Relaxed structures from a DFT study of the step AsH3(g) → AsH2* + H* (at the two atoms of one dimer (bare Si and bare Ge)) on clean Si(001)-2×1

They can include metastable forms, forms that only their symmetry keeps from distorting, and reference structures, such as a clean host or a free molecule. Many lattices were held, and may come from another functional. Learned potentials proposed many of the starting structures, and made any amorphous part.

A slab (1 As, 1 Ge, 35 H and 111 Si atoms), relaxed in r2SCAN+rVV10 with the first 64 atoms held:
148
Lattice="15.3748 0 0 0 15.3748 0 0 0 21" pbc="T T F"
H 1.922 0.789 4.75
H 5.766 0.789 4.75
H 9.609 0.789 4.75
H 13.453 0.789 4.75
H 1.922 3.055 4.75
H 5.766 3.055 4.75
H 9.609 3.055 4.75
H 13.453 3.055 4.75
H 1.922 4.633 4.75
H 5.766 4.633 4.75
H 9.609 4.633 4.75
H 13.453 4.633 4.75
H 1.922 6.899 4.75
H 5.766 6.899 4.75
H 9.609 6.899 4.75
H 13.453 6.899 4.75
H 1.922 8.476 4.75
H 5.766 8.476 4.75
H 9.609 8.476 4.75
H 13.453 8.476 4.75
H 1.922 10.742 4.75
H 5.766 10.742 4.75
H 9.609 10.742 4.75
H 13.453 10.742 4.75
H 1.922 12.32 4.75
H 5.766 12.32 4.75
H 9.609 12.32 4.75
H 13.453 12.32 4.75
H 1.922 14.586 4.75
H 5.766 14.586 4.75
H 9.609 14.586 4.75
H 13.453 14.586 4.75
Si 1.922 1.922 5.718
Si 5.766 1.922 5.718
Si 9.609 1.922 5.718
Si 13.453 1.922 5.718
Si 1.922 5.766 5.718
Si 5.766 5.766 5.718
Si 9.609 5.766 5.718
Si 13.453 5.766 5.718
Si 1.922 9.609 5.718
Si 5.766 9.609 5.718
Si 9.609 9.609 5.718
Si 13.453 9.609 5.718
Si 1.922 13.453 5.718
Si 5.766 13.453 5.718
Si 9.609 13.453 5.718
Si 13.453 13.453 5.718
Si 0 1.922 7.077
Si 3.844 1.922 7.077
Si 7.687 1.922 7.077
Si 11.531 1.922 7.077
Si 0 5.766 7.077
Si 3.844 5.766 7.077
Si 7.687 5.766 7.077
Si 11.531 5.766 7.077
Si 0 9.609 7.077
Si 3.844 9.609 7.077
Si 7.687 9.609 7.077
Si 11.531 9.609 7.077
Si 0 13.453 7.077
Si 3.844 13.453 7.077
Si 7.687 13.453 7.077
Si 11.531 13.453 7.077
Si 3.907 0 8.43
Si 7.673 0 8.435
Si 11.595 0 8.431
Si 15.358 0 8.436
Si 3.862 3.843 8.434
Si 7.631 3.844 8.436
Si 11.545 3.842 8.434
Si 15.315 3.842 8.429
Si 3.906 7.687 8.43
Si 7.662 7.687 8.428
Si 11.589 7.687 8.427
Si 15.358 7.687 8.435
Si 3.862 11.532 8.434
Si 7.63 11.531 8.436
Si 11.545 11.533 8.434
Si 15.314 11.533 8.429
Si 1.954 0 9.689
Si 9.643 0 9.69
Si 1.893 3.844 9.688
Si 9.585 3.846 9.704
Si 1.953 7.687 9.689
Si 9.63 7.688 9.675
Si 1.892 11.531 9.688
Si 9.584 11.528 9.704
Si 5.794 0 9.888
Si 13.479 0 9.892
Si 5.739 3.845 9.89
Si 13.427 3.835 9.881
Si 5.787 7.688 9.889
Si 13.474 7.687 9.883
Si 5.738 11.53 9.89
Si 13.426 11.539 9.881
Si 1.92 1.922 11.014
Si 9.609 1.917 11.024
Si 1.923 5.765 11.015
Si 9.582 5.779 11.004
Si 1.922 9.61 11.015
Si 9.578 9.597 11.006
Si 1.92 13.452 11.014
Si 9.608 13.457 11.023
Si 5.762 1.92 11.296
Si 13.449 1.921 11.302
Si 5.77 5.764 11.297
Si 13.464 5.758 11.28
Si 5.769 9.612 11.296
Si 13.463 9.616 11.28
Si 5.762 13.455 11.296
Si 13.449 13.453 11.303
Si 3.735 1.817 12.549
Si 0.105 2.029 12.549
Si 0.107 5.653 12.547
Si 7.807 5.715 12.531
Si 11.423 5.783 12.498
Si 3.741 5.873 12.547
Si 3.74 9.504 12.546
Si 11.422 9.59 12.499
Si 0.106 9.719 12.546
Si 7.802 9.659 12.534
Si 0.105 13.344 12.549
Si 3.735 13.56 12.549
Si 11.423 1.797 12.566
Si 7.787 2.017 12.555
Si 7.787 13.356 12.554
Si 11.423 13.577 12.565
Si 0.988 -0.001 13.281
Si 8.679 -0.001 13.301
Si 2.853 3.847 13.283
Si 10.492 3.799 13.281
Si 0.983 7.686 13.278
Si 2.853 11.53 13.283
Si 10.492 11.575 13.279
Si 8.282 7.686 13.734
Ge 10.727 7.687 13.791
Si 3.211 0.001 14.004
Si 10.907 0 14.033
Si 0.627 3.842 14.009
Si 8.279 3.864 13.966
Si 3.208 7.689 13.999
Si 0.627 11.531 14.008
Si 8.279 11.51 13.965
H 11.329 7.688 15.206
H 6 7.535 15.417
As 7.431 7.545 15.953
H 7.411 9.062 16.094

A slab (1 As, 1 Ge, 35 H and 111 Si atoms), relaxed in rev-vdW-DF2 with the first 64 atoms held:
148
Lattice="15.3748 0 0 0 15.3748 0 0 0 21" pbc="T T F"
H 1.922 0.789 4.75
H 5.766 0.789 4.75
H 9.609 0.789 4.75
H 13.453 0.789 4.75
H 1.922 3.055 4.75
H 5.766 3.055 4.75
H 9.609 3.055 4.75
H 13.453 3.055 4.75
H 1.922 4.633 4.75
H 5.766 4.633 4.75
H 9.609 4.633 4.75
H 13.453 4.633 4.75
H 1.922 6.899 4.75
H 5.766 6.899 4.75
H 9.609 6.899 4.75
H 13.453 6.899 4.75
H 1.922 8.476 4.75
H 5.766 8.476 4.75
H 9.609 8.476 4.75
H 13.453 8.476 4.75
H 1.922 10.742 4.75
H 5.766 10.742 4.75
H 9.609 10.742 4.75
H 13.453 10.742 4.75
H 1.922 12.32 4.75
H 5.766 12.32 4.75
H 9.609 12.32 4.75
H 13.453 12.32 4.75
H 1.922 14.586 4.75
H 5.766 14.586 4.75
H 9.609 14.586 4.75
H 13.453 14.586 4.75
Si 1.922 1.922 5.718
Si 5.766 1.922 5.718
Si 9.609 1.922 5.718
Si 13.453 1.922 5.718
Si 1.922 5.766 5.718
Si 5.766 5.766 5.718
Si 9.609 5.766 5.718
Si 13.453 5.766 5.718
Si 1.922 9.609 5.718
Si 5.766 9.609 5.718
Si 9.609 9.609 5.718
Si 13.453 9.609 5.718
Si 1.922 13.453 5.718
Si 5.766 13.453 5.718
Si 9.609 13.453 5.718
Si 13.453 13.453 5.718
Si 0 1.922 7.077
Si 3.844 1.922 7.077
Si 7.687 1.922 7.077
Si 11.531 1.922 7.077
Si 0 5.766 7.077
Si 3.844 5.766 7.077
Si 7.687 5.766 7.077
Si 11.531 5.766 7.077
Si 0 9.609 7.077
Si 3.844 9.609 7.077
Si 7.687 9.609 7.077
Si 11.531 9.609 7.077
Si 0 13.453 7.077
Si 3.844 13.453 7.077
Si 7.687 13.453 7.077
Si 11.531 13.453 7.077
Si 3.908 0 8.442
Si 7.674 0 8.445
Si 11.596 0 8.443
Si 15.358 0 8.447
Si 3.863 3.843 8.445
Si 7.632 3.844 8.449
Si 11.545 3.842 8.445
Si 15.315 3.842 8.441
Si 3.906 7.687 8.442
Si 7.662 7.687 8.439
Si 11.589 7.687 8.439
Si 15.358 7.687 8.446
Si 3.862 11.532 8.445
Si 7.631 11.531 8.449
Si 11.545 11.533 8.445
Si 15.314 11.533 8.441
Si 1.953 0 9.713
Si 9.643 0 9.715
Si 1.894 3.844 9.712
Si 9.587 3.846 9.729
Si 1.952 7.688 9.714
Si 9.63 7.689 9.699
Si 1.894 11.531 9.712
Si 9.586 11.528 9.729
Si 5.795 0 9.906
Si 13.48 0 9.912
Si 5.739 3.845 9.908
Si 13.426 3.834 9.899
Si 5.788 7.688 9.908
Si 13.475 7.688 9.902
Si 5.738 11.53 9.907
Si 13.425 11.54 9.899
Si 1.92 1.922 11.049
Si 9.582 5.779 11.04
Si 9.579 9.597 11.043
Si 1.92 13.452 11.049
Si 9.609 1.917 11.061
Si 1.923 5.765 11.051
Si 1.922 9.61 11.052
Si 9.608 13.457 11.059
Si 5.762 1.921 11.319
Si 13.448 1.921 11.329
Si 5.771 5.764 11.323
Si 13.466 5.758 11.306
Si 5.77 9.612 11.322
Si 13.464 9.617 11.306
Si 5.762 13.454 11.32
Si 13.448 13.453 11.33
Si 11.428 5.782 12.542
Si 11.427 9.592 12.544
Si 3.741 1.808 12.591
Si 11.428 1.785 12.611
Si 0.1 2.037 12.592
Si 7.78 2.027 12.596
Si 0.101 5.644 12.591
Si 7.803 5.705 12.573
Si 3.747 5.882 12.589
Si 3.747 9.495 12.589
Si 0.1 9.728 12.591
Si 7.798 9.67 12.576
Si 0.1 13.335 12.592
Si 7.779 13.345 12.596
Si 3.741 13.57 12.591
Si 11.427 13.588 12.609
Si 0.991 -0.001 13.326
Si 8.676 -0.001 13.345
Si 2.854 3.847 13.327
Si 10.485 3.792 13.328
Si 0.984 7.686 13.322
Si 2.854 11.531 13.327
Si 10.483 11.581 13.327
Si 8.265 7.686 13.779
Ge 10.725 7.686 13.853
Si 3.231 0.002 14.091
Si 10.92 -0.001 14.121
Si 0.612 3.841 14.095
Si 8.255 3.864 14.054
Si 3.225 7.689 14.085
Si 0.612 11.532 14.095
Si 8.254 11.51 14.056
H 11.338 7.687 15.279
H 5.957 7.58 15.461
As 7.398 7.549 16.016
H 7.413 9.083 16.151

A slab (1 As, 1 Ge, 35 H and 111 Si atoms), relaxed in PBEsol with the first 64 atoms held:
148
Lattice="15.3748 0 0 0 15.3748 0 0 0 21" pbc="T T F"
H 1.922 0.789 4.75
H 5.766 0.789 4.75
H 9.609 0.789 4.75
H 13.453 0.789 4.75
H 1.922 3.055 4.75
H 5.766 3.055 4.75
H 9.609 3.055 4.75
H 13.453 3.055 4.75
H 1.922 4.633 4.75
H 5.766 4.633 4.75
H 9.609 4.633 4.75
H 13.453 4.633 4.75
H 1.922 6.899 4.75
H 5.766 6.899 4.75
H 9.609 6.899 4.75
H 13.453 6.899 4.75
H 1.922 8.476 4.75
H 5.766 8.476 4.75
H 9.609 8.476 4.75
H 13.453 8.476 4.75
H 1.922 10.742 4.75
H 5.766 10.742 4.75
H 9.609 10.742 4.75
H 13.453 10.742 4.75
H 1.922 12.32 4.75
H 5.766 12.32 4.75
H 9.609 12.32 4.75
H 13.453 12.32 4.75
H 1.922 14.586 4.75
H 5.766 14.586 4.75
H 9.609 14.586 4.75
H 13.453 14.586 4.75
Si 1.922 1.922 5.718
Si 5.766 1.922 5.718
Si 9.609 1.922 5.718
Si 13.453 1.922 5.718
Si 1.922 5.766 5.718
Si 5.766 5.766 5.718
Si 9.609 5.766 5.718
Si 13.453 5.766 5.718
Si 1.922 9.609 5.718
Si 5.766 9.609 5.718
Si 9.609 9.609 5.718
Si 13.453 9.609 5.718
Si 1.922 13.453 5.718
Si 5.766 13.453 5.718
Si 9.609 13.453 5.718
Si 13.453 13.453 5.718
Si 0 1.922 7.077
Si 3.844 1.922 7.077
Si 7.687 1.922 7.077
Si 11.531 1.922 7.077
Si 0 5.766 7.077
Si 3.844 5.766 7.077
Si 7.687 5.766 7.077
Si 11.531 5.766 7.077
Si 0 9.609 7.077
Si 3.844 9.609 7.077
Si 7.687 9.609 7.077
Si 11.531 9.609 7.077
Si 0 13.453 7.077
Si 3.844 13.453 7.077
Si 7.687 13.453 7.077
Si 11.531 13.453 7.077
Si 3.914 0 8.43
Si 7.676 0 8.434
Si 11.602 0 8.431
Si 15.359 0 8.435
Si 3.862 3.843 8.432
Si 7.627 3.843 8.436
Si 11.544 3.842 8.434
Si 15.309 3.842 8.429
Si 3.912 7.687 8.429
Si 7.662 7.687 8.425
Si 11.595 7.687 8.427
Si 15.359 7.687 8.433
Si 3.861 11.532 8.432
Si 7.627 11.531 8.436
Si 11.545 11.533 8.434
Si 15.309 11.533 8.429
Si 1.956 0 9.687
Si 9.647 -0.001 9.69
Si 1.891 3.844 9.687
Si 9.584 3.844 9.706
Si 1.955 7.688 9.687
Si 9.631 7.688 9.671
Si 1.891 11.531 9.687
Si 9.584 11.528 9.704
Si 5.8 0 9.887
Si 13.485 0 9.893
Si 5.736 3.843 9.887
Si 13.423 3.836 9.882
Si 5.792 7.687 9.887
Si 13.479 7.688 9.884
Si 5.735 11.531 9.886
Si 13.422 11.539 9.882
Si 1.921 1.922 11.016
Si 9.609 1.915 11.029
Si 1.923 5.766 11.016
Si 9.582 5.779 11.005
Si 1.923 9.609 11.017
Si 9.58 9.596 11.006
Si 1.92 13.453 11.015
Si 9.607 13.456 11.027
Si 5.763 1.92 11.289
Si 13.448 1.921 11.299
Si 5.773 5.762 11.289
Si 13.468 5.76 11.278
Si 5.772 9.613 11.287
Si 13.467 9.615 11.278
Si 5.763 13.454 11.29
Si 13.448 13.453 11.3
Si 3.74 1.8 12.545
Si 0.102 2.044 12.547
Si 0.108 5.639 12.549
Si 7.804 5.698 12.529
Si 11.426 5.787 12.495
Si 3.747 5.889 12.539
Si 3.748 9.488 12.538
Si 11.425 9.585 12.497
Si 0.107 9.732 12.548
Si 7.801 9.675 12.528
Si 0.102 13.327 12.547
Si 3.739 13.578 12.544
Si 11.428 1.775 12.566
Si 7.782 2.033 12.552
Si 7.781 13.335 12.554
Si 11.425 13.595 12.565
Si 1.003 -0.001 13.233
Si 2.843 3.847 13.232
Si 10.471 3.788 13.227
Si 1.01 7.686 13.236
Si 2.843 11.53 13.231
Si 10.468 11.582 13.229
Si 8.688 15.371 13.254
Si 8.265 7.687 13.716
Ge 10.706 7.685 13.788
Si 3.212 0.001 14.028
Si 0.633 3.84 14.032
Si 8.275 3.863 13.991
Si 3.227 7.689 14.023
Si 0.634 11.531 14.031
Si 8.27 11.504 13.997
Si 10.9 15.372 14.061
H 11.307 7.687 15.212
H 5.967 7.654 15.375
As 7.402 7.578 15.936
H 7.467 9.111 16.044
